Relaxed structures from a DFT study of an As dangling bond (backed by one Al, one Ga and one In) near the interface of Al2O3 on As-terminated In0.5Ga0.5As(001)

They can include metastable forms and reference structures, such as a clean host or a free molecule. Learned potentials proposed many of the starting structures, and made any amorphous part.

A reaction's end (Al58As56FGa24H4In24O81, net moment 1 μB), relaxed in r2SCAN:
248
Lattice="11.849 0 0 0 11.7451 0 -0.5169 -0.4714 31.2563" pbc="T T T"
As 0.89 0.689 0.232
As 7.974 2.054 0.219
As 4.155 4.716 0.242
As 8.126 7.748 0.256
As 10.668 4.854 0.434
H 5.263 5.742 0.419
As 0.693 6.517 0.532
As 9.621 9.7 0.627
As 3.453 9.328 0.653
In 5.799 8.729 1.546
In 11.817 2.748 1.554
Ga 2.648 11.459 1.597
Ga 8.543 0.007 1.73
In 5.753 2.93 1.671
Ga 2.645 5.721 1.927
Ga 9.016 5.948 1.873
In 11.706 8.628 1.895
As 4.127 1.297 2.993
As 10.103 1.384 3.106
As 7.409 4.411 3.107
As 4.213 7.197 3.191
As 7.278 10.172 3.197
As 1.439 4.101 3.295
As 1.416 10.135 3.317
As 10.156 7.294 3.518
Ga 8.716 2.831 4.567
In 5.683 11.667 4.624
Ga 2.881 2.715 4.662
In 5.745 5.716 4.686
Ga 2.838 8.643 4.675
In 11.611 11.628 4.665
In 11.745 5.642 4.763
Ga 8.677 8.758 4.763
As 1.46 1.288 6.117
As 7.352 1.363 6.066
As 4.204 4.193 6.15
As 10.054 4.225 6.148
As 4.163 10.154 6.134
As 1.488 7.179 6.154
As 7.322 7.221 6.151
As 10.072 10.181 6.196
Ga 8.708 -0.079 7.581
In 5.802 2.771 7.637
In 11.716 2.775 7.576
Ga 2.834 5.694 7.578
Ga 8.708 5.746 7.587
In 5.762 8.705 7.623
In 11.71 8.659 7.599
Ga 2.801 11.585 7.613
As 10.11 1.325 9.049
As 1.454 4.261 9.042
As 4.19 7.161 9.034
As 4.182 1.3 9.087
As 7.377 4.277 9.09
As 10.08 7.203 9.056
As 1.456 10.121 9.089
As 7.37 10.196 9.057
In -0.141 -0.128 10.536
Ga 2.816 2.8 10.507
Ga 8.775 2.799 10.505
In 11.655 5.687 10.499
Ga 2.844 8.61 10.495
Ga 8.738 8.727 10.503
In 5.805 -0.122 10.587
In 5.747 5.725 10.559
As 1.44 7.135 11.914
As 1.433 1.391 11.982
As 7.416 1.4 12.022
As 4.181 4.213 12.033
As 10.126 4.193 12.021
As 7.361 7.248 11.952
As 4.239 10.048 11.958
As 10.111 10.166 12.01
Ga 2.871 -0.141 13.267
Ga 8.704 5.727 13.324
Ga 2.711 5.639 13.421
In -0.078 8.654 13.373
Ga 8.813 -0.021 13.483
In -0.138 2.778 13.609
In 5.849 2.842 13.568
In 5.823 8.647 13.554
As 10.165 7.059 14.75
As 1.437 10.285 14.718
As 4.292 1.141 14.785
As 4.021 7.145 14.822
As 7.52 10.211 14.934
As 7.401 4.474 15.006
As 1.477 4.203 15.118
As 10.124 1.353 15.175
Ga 9.311 8.921 16.033
Ga 2.855 8.899 16.14
Ga 2.879 2.421 16.337
In 5.485 5.701 16.422
In 5.833 -0.222 16.506
Ga 8.697 2.967 16.519
In -0.209 5.751 16.493
In -0.035 -0.208 16.567
H 7.226 8.427 16.877
As 0.878 7.962 17.429
As 2.166 0.525 17.741
As 6.942 1.851 17.747
As 4.577 3.572 17.664
As 6.095 7.912 17.759
As 10.788 9.441 17.886
As 4.418 9.734 17.857
As 10.009 4.595 18.253
F 8.108 10.339 18.404
H 1.266 7.721 18.873
Al 3.035 3.957 19.419
O 9.825 -0.159 19.825
O 1.446 4.716 19.75
O 0.033 2.087 19.857
Al -0.136 3.861 19.876
O 6.883 5.901 19.87
Al 1.55 1.089 19.999
Al 8.643 5.746 20.013
Al 7.416 1.828 20.128
Al 6.887 7.86 20.067
Al 8.361 10.66 20.087
O 4.544 0.308 20.448
Al 10.402 1.281 20.406
O 2.782 2.455 20.446
O 8.749 7.521 20.431
O 6.861 9.567 20.43
O 9.063 2.485 20.465
O 3.83 5.15 20.556
O 7.225 0.196 20.769
O 6.012 2.778 20.783
Al 5.72 10.855 20.806
Al 4.431 1.914 20.883
Al 5.473 5.705 20.906
Al 2.154 5.851 21.056
O 1.072 -0.053 21.223
O 5.432 7.456 21.186
O 2.635 7.535 21.421
O 11.181 3.862 21.625
O 8.742 4.984 21.636
O 0.4 6.393 21.594
Al 9.77 8.337 21.723
O 9.12 9.983 21.744
O -0.329 8.891 21.812
Al 9.313 3.341 22.07
Al 4.138 8.316 22.06
O 4.711 10.027 22.099
O 10.425 1.111 22.235
Al 0.626 10.425 22.284
O 6.213 5.09 22.433
Al 1.063 7.881 22.366
Al 6.15 3.294 22.519
O 1.996 4.802 22.542
O 4.306 2.67 22.56
O 7.788 2.529 22.686
Al 0.179 5.031 22.659
Al 9.727 11.25 22.788
Al 7.861 5.895 22.928
Al 2.71 3.307 23.006
O 9.195 7.197 23.02
O 1.895 9.449 23.011
Al 11.366 2.072 23.407
O 1.237 2.47 23.44
O 11.286 10.874 23.609
Al 4.772 10.971 23.63
O 5.871 0.758 23.701
O 10.072 3.211 23.761
O 4.051 7.715 23.761
O 8.485 -0.073 23.95
Al 7.486 1.399 24.007
O 1.219 7.361 24.081
O 3.525 0.514 24.18
O 6.049 3.157 24.347
O -0.356 5.23 24.346
O 7.011 7.015 24.285
O 8.229 4.877 24.393
O 6.138 10.031 24.405
Al 4.627 1.923 24.493
Al 2.544 8.611 24.557
Al 8.748 7.556 24.727
O 3.221 3.299 24.751
Al 5.33 7.182 24.84
O 9.027 9.209 24.921
O 3.748 9.964 24.872
Al 9.907 4.561 25.036
Al 7.777 10.347 24.978
O -0.171 1.427 25.052
Al 6.621 4.636 25.13
Al -0.256 -0.322 25.267
Al 1.443 2.337 25.332
O 5.062 5.483 25.344
Al 0.818 6.172 25.32
Al 2.964 -0.334 25.696
O 7.919 1.643 25.766
O 1.246 10.704 25.827
Al 3.579 4.616 25.917
O 9.631 6.586 25.918
O 2.436 5.885 25.976
Al 5.33 9.865 26.024
O 4.939 1.914 26.304
O 2.208 8.431 26.322
O 10.259 -0.025 26.435
O 2.412 1.244 26.351
O 0.938 3.619 26.353
O 5.307 8.102 26.36
Al 9.581 1.68 26.533
O 9.825 3.505 26.476
O 7.073 10.308 26.618
Al 6.575 2.292 26.745
O 6.795 4.063 26.768
O 0.283 6.708 26.922
O 4.358 11.072 26.921
Al 10.528 7.462 27.237
O 11.099 9.169 27.247
Al 1.077 9.518 27.308
O 3.501 3.811 27.522
Al 2.111 6.971 27.505
Al 3.494 1.983 27.586
Al 10.599 10.767 27.926
Al 1.072 3.603 28.074
Al 5.174 7.592 28.08
Al 7.694 9.955 28.237
O 9.396 1.877 28.325
Al 9.669 3.669 28.307
O 3.803 6.49 28.269
O 8.424 8.373 28.254
O 0.445 11.074 28.333
O 6.91 1.954 28.407
Al 6.733 4.809 28.367
O 6.557 6.546 28.456
O 1.846 2.081 28.684
O 1.736 8.427 28.66
O 9.052 11.04 28.718
Al 4.742 11.162 28.683
O 11.319 4.048 28.762
O 8.436 4.868 28.794
O 1.652 5.25 28.759
O 10.319 6.696 28.848
O 4.67 9.12 28.829
O 4.461 1.284 28.94
Al 3.589 4.861 29.028
O 6.548 11.092 29.046
Al 8.423 6.811 29.107
Al 8.019 0.744 29.174
O 2.95 11.007 29.22
O 5.428 4.041 29.25
Al 1.514 0.397 29.354
Al -0.119 5.682 29.407
Al 3.014 9.247 29.597
Al 5.7 2.298 29.692
H 9.542 9.416 30.456

A reaction's end (Al58As56FGa24H4In24O81, net moment 1 μB), relaxed in r2SCAN:
248
Lattice="11.849 0 0 0 11.7451 0 -0.5169 -0.4714 31.2563" pbc="T T T"
As 0.831 0.71 0.229
As 8.02 2.044 0.164
As 4.185 4.769 0.221
As 8.138 7.746 0.247
As 10.642 4.901 0.424
H 5.267 5.825 0.384
As 0.663 6.564 0.474
As 9.608 9.719 0.595
As 3.857 9.864 0.664
In 11.782 2.804 1.549
In 5.78 3.02 1.628
In 5.961 8.699 1.638
Ga 8.566 0.044 1.681
Ga 2.577 11.687 1.72
Ga 2.606 5.746 1.852
Ga 9.029 5.993 1.893
In 11.676 8.659 1.865
As 4.151 1.426 3.023
As 10.081 1.436 3.098
As 7.411 4.471 3.098
As 4.129 7.294 3.106
As 7.318 10.269 3.231
As 1.421 4.166 3.275
As 1.397 10.17 3.285
As 10.151 7.361 3.53
In 5.665 -0.017 4.64
Ga 8.702 2.884 4.579
In 5.725 5.817 4.627
In 11.598 -0.05 4.653
Ga 2.87 2.823 4.68
Ga 2.815 8.723 4.688
In 11.734 5.701 4.768
Ga 8.687 8.839 4.791
As 1.445 1.361 6.098
As 7.322 1.438 6.073
As 4.194 4.314 6.131
As 10.033 4.288 6.144
As 7.29 7.302 6.13
As 4.139 10.22 6.137
As 1.466 7.25 6.152
As 10.072 10.262 6.211
Ga 2.764 -0.089 7.618
Ga 8.678 -0.008 7.594
In 11.689 2.833 7.581
In 5.771 2.864 7.642
Ga 2.812 5.776 7.594
Ga 8.676 5.817 7.581
In 11.687 8.726 7.623
In 5.729 8.762 7.641
As 1.421 4.331 9.033
As 4.137 1.384 9.073
As 10.071 1.401 9.051
As 7.342 4.371 9.09
As 4.144 7.24 9.056
As 10.044 7.269 9.057
As 1.42 10.199 9.099
As 7.338 10.26 9.058
Ga 2.761 2.864 10.524
Ga 8.738 2.89 10.51
In 11.638 5.765 10.511
Ga 2.776 8.671 10.533
Ga 8.699 8.791 10.529
In 5.744 -0.062 10.578
In 11.647 -0.068 10.551
In 5.716 5.815 10.584
As 1.353 1.461 11.995
As 7.367 1.465 11.974
As 4.123 4.297 12.02
As 10.102 4.28 12.022
As 1.363 7.224 11.977
As 7.315 7.335 11.985
As 4.173 10.115 11.959
As 10.073 10.222 12.03
Ga 2.737 -0.133 13.27
Ga 8.708 5.828 13.345
Ga 8.745 0.048 13.461
In 5.793 2.897 13.513
Ga 2.677 5.719 13.453
In -0.183 8.709 13.5
In 5.764 8.755 13.597
In -0.207 2.852 13.655
As 4.177 1.224 14.691
As 1.385 10.314 14.817
As 7.381 4.485 14.922
As 4.002 7.197 14.869
As 9.986 7.21 14.874
As 7.443 10.351 14.924
As 1.42 4.312 15.145
As 10.024 1.401 15.156
Ga 2.797 2.462 16.277
Ga 2.852 8.92 16.255
In 5.646 -0.135 16.398
In 5.681 5.878 16.374
Ga 8.77 8.821 16.37
Ga 8.611 3.029 16.53
In 11.555 5.875 16.511
In -0.234 -0.19 16.651
As 4.637 3.648 17.532
As 0.804 8.057 17.495
As 6.614 8.015 17.555
As 2.076 0.583 17.669
As 6.604 2.034 17.722
As 4.685 9.633 17.838
As 10.562 9.476 18.007
F 9.878 1.05 18.23
As 9.996 4.573 18.228
H 8.583 10.392 18.656
H 1.177 7.727 18.926
Al 3.091 3.871 19.443
O 1.495 4.659 19.681
O -0.008 2.051 19.834
Al -0.111 3.824 19.842
O 6.861 5.811 19.805
Al 10.226 1.282 19.879
Al 1.506 1.068 19.958
Al 8.619 5.635 20.03
Al 6.906 7.769 19.98
Al 7.261 1.802 20.112
O 8.916 2.424 20.337
O 6.836 9.491 20.309
Al 8.364 10.524 20.282
O 4.475 0.241 20.435
O 2.77 2.394 20.42
O 8.722 7.403 20.479
O 9.882 -0.244 20.62
O 3.833 5.087 20.55
O 7.151 0.128 20.659
Al 5.648 10.754 20.661
O 5.886 2.72 20.82
Al 5.477 5.652 20.876
Al 4.344 1.802 20.99
Al 2.149 5.79 21.048
O 1.161 -0.121 21.147
O 5.437 7.403 21.11
O 2.654 7.476 21.418
O 11.175 3.893 21.544
O 8.706 4.844 21.623
O 0.421 6.379 21.564
Al 9.747 8.25 21.772
O -0.355 8.864 21.824
O 8.94 9.785 21.92
Al 9.356 3.144 22.023
Al 4.17 8.249 22.027
O 4.73 9.961 22.054
Al 0.62 10.419 22.222
O 10.249 1.434 22.35
Al 1.071 7.871 22.338
O 6.186 5.053 22.411
Al 6.12 3.266 22.537
O 1.932 4.707 22.519
Al 9.737 11.391 22.45
O 4.216 2.599 22.619
Al 0.105 5.033 22.628
O 7.744 2.495 22.663
Al 7.863 5.807 22.901
O 9.268 7.05 23.047
O 1.88 9.438 22.983
Al 2.636 3.251 23.096
O 11.285 11.045 23.447
Al 11.275 2.159 23.521
O 1.184 2.372 23.588
Al 4.799 10.923 23.583
O 5.883 0.73 23.683
O 4.069 7.678 23.742
O 8.529 -0.146 23.82
O 10.076 3.41 23.762
Al 7.543 1.299 23.928
O 1.259 7.355 24.063
O 3.535 0.468 24.172
O 7.008 7.06 24.185
O 5.975 3.153 24.346
O -0.319 5.275 24.343
O 8.154 4.893 24.436
O 6.161 9.996 24.377
Al 4.628 1.874 24.485
Al 2.56 8.596 24.516
Al 8.72 7.51 24.688
O 3.195 3.277 24.814
Al 5.368 7.188 24.818
O 3.758 9.928 24.835
Al 7.837 10.321 24.909
Al 9.883 4.695 25.029
O 9.036 9.126 25.018
Al -0.356 -0.349 25.164
O -0.406 1.499 25.213
Al 6.597 4.565 25.168
Al 0.857 6.169 25.29
Al 1.406 2.317 25.424
O 5.095 5.495 25.393
O 8.025 1.65 25.658
Al 2.937 11.356 25.653
O 1.169 10.699 25.759
Al 3.612 4.603 25.935
O 9.625 6.521 25.886
O 2.453 5.862 25.973
Al 5.37 9.877 26
Al 9.769 1.712 26.345
O 4.978 1.82 26.297
O 2.194 8.432 26.316
O 10.179 -0.143 26.365
O 2.395 1.185 26.363
O 0.918 3.593 26.43
O 9.84 3.586 26.425
O 5.348 8.106 26.356
O 7.089 10.405 26.572
Al 6.652 2.169 26.671
O 6.791 3.952 26.788
O 0.295 6.652 26.918
O 4.289 10.984 26.92
Al 10.537 7.413 27.167
O 11.08 9.108 27.213
Al 1.032 9.501 27.263
O 3.54 3.752 27.523
Al 2.123 6.95 27.473
Al 3.534 1.92 27.559
Al 10.536 10.701 27.846
Al 5.161 7.54 28.05
Al 1.057 3.562 28.137
O 9.583 1.912 28.214
Al 9.708 3.726 28.198
O 3.8 6.419 28.226
Al 7.609 10.003 28.23
O 7.014 1.753 28.323
O 8.32 8.403 28.268
O 0.378 11.033 28.307
Al 6.734 4.725 28.372
O 6.53 6.469 28.452
O 1.836 2.036 28.704
O 1.643 8.346 28.667
Al 4.657 11.041 28.68
O 9.03 11.058 28.713
O 11.314 4.079 28.791
O 8.443 4.849 28.768
O 1.672 5.199 28.784
O 10.281 6.703 28.792
O 4.503 8.972 28.838
O 4.459 1.185 28.919
Al 3.573 4.808 29.004
Al 8.374 6.814 29.037
Al 8.364 0.92 29.133
O 6.353 10.834 29.106
O 2.855 10.932 29.22
Al 1.452 0.358 29.32
O 5.498 3.873 29.266
Al -0.108 5.734 29.329
Al 5.792 2.113 29.592
Al 2.904 9.169 29.574
H 9.495 9.431 30.416

A reaction's end (Al58As56FGa24H4In24O81, net moment 1 μB), relaxed in r2SCAN:
248
Lattice="11.849 0 0 0 11.7451 0 -0.5169 -0.4714 31.2563" pbc="T T T"
As 0.911 0.723 0.228
As 7.946 2.067 0.236
As 4.13 4.714 0.212
As 8.115 7.745 0.26
As 10.647 4.841 0.41
H 5.241 5.735 0.402
As 0.668 6.51 0.508
As 3.462 9.348 0.634
As 9.605 9.702 0.635
In 11.803 2.756 1.563
In 5.79 8.725 1.554
Ga 2.646 11.464 1.602
Ga 8.528 0.004 1.745
In 5.726 2.937 1.686
Ga 2.623 5.719 1.911
Ga 9.005 5.941 1.864
In 11.691 8.617 1.894
As 4.11 1.298 3.004
As 10.089 1.385 3.107
As 7.393 4.416 3.107
As 4.194 7.192 3.181
As 7.261 10.172 3.205
As 1.424 4.11 3.296
As 1.403 10.133 3.307
As 10.14 7.284 3.516
Ga 8.699 2.832 4.572
In 5.668 11.668 4.637
Ga 2.861 2.72 4.67
In 5.728 5.72 4.689
Ga 2.822 8.64 4.674
In 11.599 11.624 4.666
In 11.731 5.644 4.775
Ga 8.661 8.752 4.768
As 1.441 1.289 6.121
As 7.337 1.364 6.073
As 4.146 10.149 6.137
As 4.188 4.197 6.152
As 10.037 4.223 6.152
As 1.473 7.181 6.16
As 7.301 7.224 6.159
As 10.057 10.178 6.194
Ga 8.693 -0.085 7.587
In 5.784 2.773 7.645
In 11.696 2.773 7.588
Ga 2.818 5.695 7.588
Ga 8.692 5.747 7.594
In 5.737 8.7 7.641
In 11.689 8.657 7.608
Ga 2.783 11.582 7.617
As 1.438 4.259 9.048
As 4.164 1.298 9.089
As 10.088 1.322 9.055
As 7.354 4.287 9.092
As 4.157 7.164 9.055
As 10.068 7.196 9.067
As 1.435 10.12 9.09
As 7.361 10.185 9.064
In -0.161 -0.135 10.541
Ga 2.8 2.798 10.517
Ga 8.751 2.807 10.504
In 11.657 5.694 10.518
Ga 2.799 8.608 10.524
Ga 8.722 8.713 10.525
In 5.79 -0.13 10.585
In 5.731 5.736 10.575
As 1.411 1.384 11.988
As 7.398 1.4 12.007
As 4.154 4.224 12.038
As 10.114 4.194 12.016
As 1.395 7.152 11.978
As 7.341 7.245 11.979
As 4.218 10.045 11.955
As 10.108 10.155 12.019
Ga 2.849 -0.153 13.267
Ga 8.705 5.716 13.342
Ga 8.795 -0.032 13.459
In 5.818 2.829 13.549
Ga 2.703 5.653 13.456
In -0.161 8.634 13.475
In -0.154 2.783 13.609
In 5.794 8.665 13.576
As 1.491 10.219 14.744
As 4.225 1.178 14.784
As 10.012 7.112 14.838
As 4.05 7.115 14.875
As 7.476 10.263 14.893
As 7.388 4.428 14.978
As 10.122 1.324 15.149
As 1.436 4.227 15.13
Ga 2.943 8.879 16.221
Ga 8.78 8.711 16.299
In 5.789 -0.183 16.439
Ga 2.84 2.461 16.361
Ga 8.688 2.932 16.475
In 5.615 5.757 16.476
In 11.57 5.777 16.467
In -0.029 11.484 16.5
As 0.872 7.954 17.461
As 6.617 7.957 17.535
As 2.144 0.532 17.743
As 6.928 1.857 17.726
As 4.576 3.6 17.671
As 10.731 9.376 17.764
As 4.715 9.605 17.837
As 9.986 4.553 18.236
F 8.157 10.414 18.449
H 1.166 7.691 18.925
H 10.416 10.982 19.143
Al 3.017 3.954 19.415
O 1.42 4.701 19.746
O 9.883 -0.185 19.751
Al -0.161 3.836 19.849
O 6.853 5.888 19.849
O 0.041 2.058 19.913
Al 1.577 1.078 20.011
Al 8.617 5.728 19.962
Al 6.862 7.833 19.956
Al 7.409 1.812 20.096
Al 8.299 10.603 20.149
O 4.525 0.33 20.428
O 8.755 7.496 20.367
O 6.843 9.527 20.428
Al 10.478 1.218 20.542
O 9.097 2.353 20.499
O 2.766 2.471 20.502
O 3.802 5.139 20.572
O 7.212 0.172 20.725
Al 5.661 10.82 20.714
O 6.029 2.787 20.76
Al 4.445 1.939 20.856
Al 5.446 5.72 20.89
Al 2.12 5.847 21.042
O 5.387 7.47 21.109
O 1.058 -0.074 21.221
O 2.605 7.528 21.41
O 11.13 3.873 21.591
O 8.718 4.974 21.599
O 0.36 6.401 21.587
Al 9.802 8.293 21.615
O 9.155 9.962 21.676
O -0.327 8.907 21.804
Al 9.3 3.341 22.02
Al 4.114 8.318 22.021
O 4.68 10.035 22.059
O 10.466 0.866 22.282
Al 0.621 10.427 22.32
O 6.211 5.128 22.429
Al 1.049 7.876 22.367
O 4.327 2.695 22.542
Al 6.143 3.335 22.487
O 1.952 4.799 22.529
Al 0.142 5.023 22.635
O 7.772 2.583 22.661
Al 2.688 3.29 22.921
Al 7.889 5.919 22.908
O 9.248 7.193 22.947
O 1.897 9.434 23.014
Al 9.674 10.909 23.078
Al 11.379 1.912 23.383
O 1.222 2.45 23.381
Al 4.743 10.992 23.589
O 5.853 0.78 23.695
O 10.073 3.068 23.694
O 4.058 7.726 23.732
O 11.345 10.778 23.737
O 8.441 0.046 23.96
Al 7.443 1.495 24.007
O 1.195 7.342 24.078
O 3.505 0.534 24.151
O 7.056 7.096 24.205
O 6.079 3.161 24.33
O 11.419 5.209 24.33
O 8.273 4.894 24.392
O 9.022 9.458 24.42
O 6.105 10.06 24.377
Al 4.613 1.947 24.465
Al 8.783 7.743 24.584
Al 2.545 8.598 24.553
O 3.205 3.322 24.696
Al 5.367 7.205 24.782
Al 9.92 4.354 24.922
O 3.735 9.979 24.859
Al 7.71 10.467 24.929
O -0.101 1.403 25.048
Al 6.647 4.642 25.116
Al 1.467 2.366 25.286
O 5.09 5.503 25.287
Al 0.776 6.149 25.317
Al -0.204 -0.314 25.35
Al 2.984 -0.302 25.689
O 7.877 1.664 25.797
Al 3.583 4.649 25.861
O 2.422 5.901 25.947
O 9.554 6.996 25.924
O 1.3 10.734 25.894
Al 5.314 9.864 25.993
O 2.429 1.286 26.328
O 4.925 1.961 26.281
O 0.929 3.657 26.296
O 5.316 8.106 26.317
O 2.206 8.441 26.317
O 10.261 0.01 26.459
O 9.822 3.478 26.452
Al 9.521 1.671 26.577
O 7.128 10.253 26.576
Al 6.544 2.328 26.771
O 6.794 4.094 26.759
O 0.257 6.732 26.909
O 4.399 11.11 26.886
Al 10.535 7.563 27.25
O 11.117 9.255 27.261
Al 1.107 9.556 27.329
O 3.497 3.858 27.479
Al 2.107 6.985 27.486
Al 3.485 2.035 27.566
Al 1.075 3.653 28.023
Al 5.185 7.62 28.047
Al 10.61 10.832 27.981
O 3.812 6.523 28.238
Al 7.695 10.006 28.243
Al 9.67 3.7 28.305
O 8.416 8.447 28.339
O 9.375 1.917 28.353
O 6.894 2.017 28.433
Al 6.737 4.848 28.355
O 6.569 6.585 28.43
O 0.453 11.139 28.356
O 1.845 2.136 28.655
O 11.323 4.098 28.713
O 1.654 5.303 28.713
O 1.746 8.452 28.658
O 9.043 11.101 28.732
Al 4.74 11.21 28.652
O 8.444 4.907 28.767
O 10.317 6.751 28.839
O 4.682 9.155 28.785
O 4.45 1.331 28.917
Al 3.599 4.897 28.998
O 6.54 11.154 28.996
Al 8.424 6.855 29.107
Al 7.992 0.793 29.203
O 5.415 4.094 29.227
O 2.959 11.038 29.185
Al 1.535 0.454 29.357
Al -0.117 5.732 29.369
Al 3.035 9.276 29.584
Al 5.667 2.352 29.712
H 9.523 9.424 30.464

A reaction's end (Al58As56FGa24H4In24O81, net moment 1 μB), relaxed in r2SCAN:
248
Lattice="11.849 0 0 0 11.7451 0 -0.5169 -0.4714 31.2563" pbc="T T T"
As 0.867 0.703 0.216
As 7.961 2.065 0.204
As 4.144 4.736 0.241
As 8.106 7.762 0.247
As 10.658 4.883 0.434
H 5.255 5.76 0.412
As 0.682 6.546 0.534
As 3.423 9.338 0.64
As 9.596 9.717 0.626
In 11.798 2.764 1.546
In 5.768 8.746 1.541
Ga 2.62 11.472 1.588
Ga 8.519 0.028 1.726
In 5.736 2.946 1.669
Ga 2.63 5.744 1.926
Ga 8.997 5.971 1.87
In 11.678 8.65 1.901
As 4.098 1.317 2.987
As 10.077 1.407 3.105
As 7.387 4.433 3.104
As 4.188 7.221 3.198
As 7.241 10.201 3.189
As 1.416 4.124 3.288
As 1.39 10.158 3.319
As 10.126 7.317 3.523
In 5.647 -0.054 4.627
Ga 8.689 2.856 4.573
Ga 2.853 2.738 4.659
In 5.722 5.737 4.688
Ga 2.806 8.664 4.685
In 11.58 11.65 4.669
In 11.721 5.662 4.762
Ga 8.638 8.79 4.754
As 1.426 1.319 6.116
As 7.311 1.392 6.073
As 4.126 10.182 6.145
As 4.173 4.218 6.15
As 10.024 4.256 6.153
As 1.452 7.201 6.165
As 7.286 7.262 6.151
As 10.026 10.21 6.195
Ga 8.664 -0.05 7.589
In 11.681 2.801 7.582
Ga 2.805 5.715 7.588
Ga 8.68 5.796 7.583
In 5.719 8.729 7.639
In 11.653 8.678 7.597
Ga 2.752 11.612 7.619
In 5.761 2.801 7.652
As 4.127 1.33 9.097
As 10.065 1.361 9.052
As 1.415 4.286 9.054
As 7.339 4.343 9.074
As 4.138 7.194 9.055
As 10.048 7.228 9.089
As 1.38 10.155 9.081
As 7.335 10.217 9.075
Ga 2.755 2.819 10.532
Ga 8.751 2.887 10.48
In 11.644 5.719 10.534
Ga 2.746 8.636 10.491
Ga 8.701 8.758 10.541
In 5.75 -0.1 10.588
In 11.633 -0.112 10.551
In 5.728 5.779 10.575
As 7.375 1.488 11.943
As 4.139 10.073 11.924
As 1.343 1.406 12.012
As 4.13 4.265 12.019
As 1.37 7.194 11.987
As 7.345 7.275 12.005
As 10.118 4.221 12.056
As 10.066 10.193 12.072
Ga 2.758 -0.16 13.27
Ga 8.733 0.082 13.421
Ga 2.687 5.678 13.443
Ga 8.754 5.787 13.381
In 5.796 2.872 13.511
In -0.173 8.665 13.515
In 5.702 8.667 13.515
In -0.211 2.764 13.695
As 4.181 1.21 14.707
As 7.13 10.546 14.712
As 1.445 10.24 14.823
As 7.391 4.458 14.936
As 4.03 7.124 14.884
As 10.049 7.158 14.93
As 1.455 4.238 15.136
As 10.034 1.302 15.269
H 8.332 9.814 15.564
Ga 2.935 8.869 16.246
Ga 2.839 2.471 16.28
In 5.74 5.879 16.424
In 5.564 -0.113 16.512
Ga 8.603 3.006 16.515
In -0.23 5.784 16.48
Ga 9.107 8.707 16.696
In -0.07 11.447 16.666
As 0.992 7.883 17.549
As 6.672 8.043 17.537
As 4.684 3.644 17.558
As 2.163 0.602 17.724
As 6.644 2.02 17.762
As 4.697 9.592 17.879
As 10.012 4.578 18.242
As 11.004 9.379 18.2
F 8.03 10.61 18.331
H 1.478 7.501 18.932
Al 3.117 3.87 19.439
O 1.516 4.65 19.684
O 9.841 -0.151 19.784
Al -0.103 3.845 19.837
O 6.901 5.869 19.817
O 0.038 2.072 19.854
Al 1.552 1.071 19.995
Al 8.66 5.73 19.994
Al 6.918 7.839 19.958
Al 8.365 10.69 20.039
Al 7.362 1.85 20.138
Al 10.392 1.29 20.385
O 9.03 2.474 20.431
O 8.77 7.495 20.414
O 6.918 9.548 20.365
O 4.53 0.263 20.455
O 2.812 2.412 20.47
O 3.866 5.119 20.52
O 7.204 0.198 20.715
Al 5.722 10.799 20.73
O 5.96 2.77 20.806
Al 5.503 5.702 20.864
Al 4.423 1.84 20.971
Al 2.182 5.821 21.003
O 5.459 7.453 21.109
O 1.084 -0.071 21.218
O 2.67 7.502 21.394
O 0.433 6.372 21.527
O 11.186 3.861 21.584
O 8.743 4.977 21.622
Al 9.776 8.338 21.69
O 9.14 9.995 21.706
O -0.32 8.868 21.821
Al 9.311 3.335 22.043
Al 4.176 8.286 22.023
O 4.753 9.992 22.071
O 10.413 1.118 22.213
Al 1.09 7.858 22.325
Al 0.633 10.403 22.273
O 6.216 5.1 22.41
Al 6.144 3.31 22.528
O 2.001 4.773 22.494
O 4.296 2.652 22.601
Al 0.186 5.029 22.617
O 7.779 2.527 22.659
Al 9.734 11.246 22.769
Al 7.868 5.902 22.91
Al 2.698 3.298 23.026
O 9.203 7.2 22.998
O 1.912 9.428 22.982
Al 11.355 2.065 23.401
O 1.228 2.453 23.451
O 11.295 10.886 23.59
Al 4.789 10.955 23.599
O 5.877 0.757 23.681
O 10.069 3.216 23.732
O 4.079 7.7 23.73
O 8.492 -0.074 23.929
Al 7.491 1.397 23.987
O 1.251 7.326 24.035
O 3.534 0.499 24.158
O 6.055 3.159 24.345
O -0.345 5.223 24.309
O 7.024 7.021 24.27
O 8.23 4.877 24.374
O 6.15 10.03 24.391
Al 4.627 1.915 24.484
Al 2.563 8.591 24.522
Al 8.761 7.562 24.703
O 3.213 3.302 24.76
Al 5.346 7.18 24.828
O 3.757 9.952 24.846
O 9.039 9.214 24.904
Al 9.913 4.569 25.012
Al 7.788 10.35 24.969
O -0.21 1.435 25.061
Al 6.635 4.635 25.129
Al -0.264 -0.326 25.256
Al 1.425 2.333 25.34
O 5.076 5.482 25.339
Al 0.832 6.159 25.289
Al 2.967 -0.345 25.671
O 7.927 1.643 25.744
O 1.244 10.706 25.806
Al 3.594 4.615 25.917
O 9.641 6.58 25.89
O 2.444 5.877 25.96
Al 5.336 9.863 26.006
O 2.412 1.236 26.331
O 4.942 1.908 26.291
O 5.31 8.101 26.348
O 2.202 8.425 26.285
O 10.247 -0.045 26.42
O 0.922 3.618 26.353
Al 9.598 1.678 26.504
O 9.826 3.511 26.452
O 7.077 10.309 26.606
Al 6.582 2.285 26.729
O 6.8 4.057 26.764
O 0.291 6.699 26.886
O 4.354 11.062 26.903
Al 10.542 7.445 27.212
O 11.099 9.157 27.228
Al 1.076 9.514 27.28
O 3.501 3.807 27.517
Al 2.11 6.969 27.48
Al 3.489 1.978 27.573
Al 10.592 10.752 27.912
Al 1.062 3.601 28.073
Al 5.171 7.588 28.068
O 8.41 8.373 28.249
Al 7.687 9.956 28.229
O 9.397 1.877 28.297
Al 9.665 3.669 28.28
O 3.798 6.485 28.251
O 0.439 11.067 28.314
O 6.91 1.948 28.391
Al 6.729 4.802 28.364
O 6.551 6.539 28.446
O 1.738 8.425 28.63
O 1.84 2.074 28.667
O 9.05 11.037 28.71
Al 4.736 11.157 28.667
O 11.309 4.041 28.762
O 8.435 4.866 28.783
O 1.642 5.245 28.756
O 10.32 6.691 28.825
O 4.662 9.116 28.818
O 4.457 1.279 28.924
Al 3.581 4.861 29.023
O 6.541 11.09 29.034
Al 8.42 6.811 29.095
Al 8.024 0.746 29.16
O 5.424 4.033 29.246
O 2.942 11.005 29.203
Al 1.504 0.392 29.339
Al -0.132 5.674 29.416
Al 3.005 9.245 29.581
Al 5.698 2.289 29.677
H 9.523 9.437 30.457
